Relaxed crystal structures

Na3Ta7O19 (P63/m), no spin, relaxed in r2SCAN:
{"group": "P6_3/m", "cell": {"a": 6.301, "c": 20.1}, "sites": [["Na", "6g", 0.5, 0, 0], ["Ta", "2b", 0, 0, 0], ["Ta", "12i", 0.6951, 0.6682, 0.1561], ["O", "12i", 0.7958, 0.72, 0.0592], ["O", "12i", 0.0918, 0.6668, 0.1491], ["O", "4e", 0, 0, 0.1691], ["O", "4f", "2/3", "1/3", 0.1429], ["O", "6h", 0.7028, 0.6326, 0.25]]}

CuZn2Ta2N5 (Cmc21), relaxed in r2SCAN:
{"group": "Cmc2_1", "cell": {"a": 16.479, "b": 5.668, "c": 5.371}, "sites": [["Cu", "4a", 0, 0.1966, 0.505], ["Ta", "8b", 0.0997, 0.3243, 0.9932], ["Zn", "8b", 0.2044, 0.1661, 0.504], ["N", "4a", 0, 0.1625, 0.8856], ["N", "8b", 0.1049, 0.3535, 0.3583], ["N", "8b", 0.195, 0.1665, 0.8806]]}

NaCd2Ta2N5 (Cmc21), relaxed in r2SCAN:
{"group": "Cmc2_1", "cell": {"a": 17.142, "b": 6.349, "c": 5.654}, "sites": [["Na", "4a", 0, 0.1594, 0.49], ["Ta", "8b", 0.1002, 0.3437, 1.0038], ["Cd", "8b", 0.2023, 0.1643, 0.505], ["N", "4a", 0, 0.214, 0.9314], ["N", "8b", 0.1071, 0.3822, 0.3465], ["N", "8b", 0.1853, 0.1713, 0.9031]]}

SnTa4O11 (P6322), relaxed in r2SCAN:
{"group": "P6_322", "cell": {"a": 6.249, "c": 12.38}, "sites": [["Sn", "2c", "1/3", "2/3", 0.25], ["Ta", "2d", "1/3", "2/3", 0.75], ["Ta", "6g", 0.6426, 0, 0], ["O", "4f", "1/3", "2/3", 0.0327], ["O", "6g", 0.2451, 0, 0], ["O", "12i", 0.0592, 0.4349, 0.6546]]}

SrTa4O11 (P6322), no spin, relaxed in r2SCAN:
{"group": "P6_322", "cell": {"a": 6.263, "c": 12.356}, "sites": [["Sr", "2c", "1/3", "2/3", 0.25], ["Ta", "2d", "1/3", "2/3", 0.75], ["Ta", "6g", 0.6433, 0, 0], ["O", "4f", "1/3", "2/3", 0.0342], ["O", "6g", 0.2449, 0, 0], ["O", "12i", 0.0624, 0.4344, 0.6542]]}

KBa3ZnTa3N8 (P21/c), relaxed in r2SCAN:
{"group": "P2_1/c", "cell": {"a": 5.93, "b": 11.921, "c": 16.37, "beta": 90.84}, "sites": [["K", "4e", 0.2968, 0.2455, 0.7867], ["Ba", "4e", 0.7328, 0.9172, 0.0379], ["Ba", "4e", 0.2488, 0.4778, 0.9307], ["Ba", "4e", 0.8075, 0.244, 0.1537], ["Zn", "4e", 0.2838, 0.2965, 0.07], ["Ta", "4e", 0.2189, 0.006, 0.1725], ["Ta", "4e", 0.7192, 0.4858, 0.7902], ["Ta", "4e", 0.7706, 0.2579, 0.9297], ["N", "4e", 0.5733, 0.3152, 0.0107], ["N", "4e", 0.0672, 0.2772, 0.9693], ["N", "4e", 0.1453, 0.4247, 0.1273], ["N", "4e", 0.7289, 0.092, 0.9216], ["N", "4e", 0.4026, 0.968, 0.2712], ["N", "4e", 0.8908, 0.4968, 0.6887], ["N", "4e", 0.2772, 0.1515, 0.1344], ["N", "4e", 0.7277, 0.3283, 0.8205]]}

TlTaN2 (Pbca), no spin, relaxed in r2SCAN:
{"group": "Pbca", "cell": {"a": 5.794, "b": 12.204, "c": 16.73}, "sites": [["Tl", "8c", 0.7352, 0.99, 0.0635], ["Tl", "8c", 0.8192, 0.2442, 0.1842], ["Ta", "8c", 0.2397, 0.992, 0.1885], ["Ta", "8c", 0.3006, 0.2512, 0.0616], ["N", "8c", 0.6194, 0.2807, 0.0333], ["N", "8c", 0.1667, 0.374, 0.1182], ["N", "8c", 0.4149, 0.981, 0.2868], ["N", "8c", 0.2937, 0.1277, 0.1327]]}

KBa3MgTa3N8 (P21/c), relaxed in r2SCAN:
{"group": "P2_1/c", "cell": {"a": 5.928, "b": 11.994, "c": 16.451, "beta": 90.81}, "sites": [["K", "4e", 0.3036, 0.2474, 0.7888], ["Ba", "4e", 0.7352, 0.9269, 0.0423], ["Ba", "4e", 0.2497, 0.4792, 0.925], ["Ba", "4e", 0.8113, 0.2425, 0.1598], ["Mg", "4e", 0.2916, 0.2933, 0.0668], ["Ta", "4e", 0.2284, 0.003, 0.1722], ["Ta", "4e", 0.7262, 0.4902, 0.7909], ["Ta", "4e", 0.78, 0.2597, 0.932], ["N", "4e", 0.6014, 0.3206, 0.017], ["N", "4e", 0.0865, 0.2717, 0.9631], ["N", "4e", 0.1371, 0.4179, 0.1298], ["N", "4e", 0.7259, 0.0951, 0.9218], ["N", "4e", 0.4122, 0.9601, 0.2693], ["N", "4e", 0.9008, 0.4947, 0.6902], ["N", "4e", 0.2942, 0.147, 0.1347], ["N", "4e", 0.7254, 0.3354, 0.8261]]}

LiBa4Ta3N8 (P21/c), relaxed in r2SCAN:
{"group": "P2_1/c", "cell": {"a": 6.004, "b": 11.869, "c": 16.295, "beta": 90.6}, "sites": [["Ba", "4e", 0.2974, 0.247, 0.7872], ["Ba", "4e", 0.7266, 0.9075, 0.027], ["Ba", "4e", 0.2466, 0.4751, 0.9463], ["Ba", "4e", 0.8209, 0.2533, 0.1379], ["Li", "4e", 0.2824, 0.3005, 0.0713], ["Ta", "4e", 0.2065, 0.0019, 0.1787], ["Ta", "4e", 0.7178, 0.479, 0.7915], ["Ta", "4e", 0.7657, 0.2536, 0.9215], ["N", "4e", 0.5542, 0.3082, 0.9971], ["N", "4e", 0.0469, 0.2755, 0.97], ["N", "4e", 0.1575, 0.4422, 0.12], ["N", "4e", 0.7096, 0.0876, 0.9163], ["N", "4e", 0.3966, 0.979, 0.2783], ["N", "4e", 0.8822, 0.5208, 0.6917], ["N", "4e", 0.2398, 0.1531, 0.145], ["N", "4e", 0.7393, 0.3154, 0.8062]]}
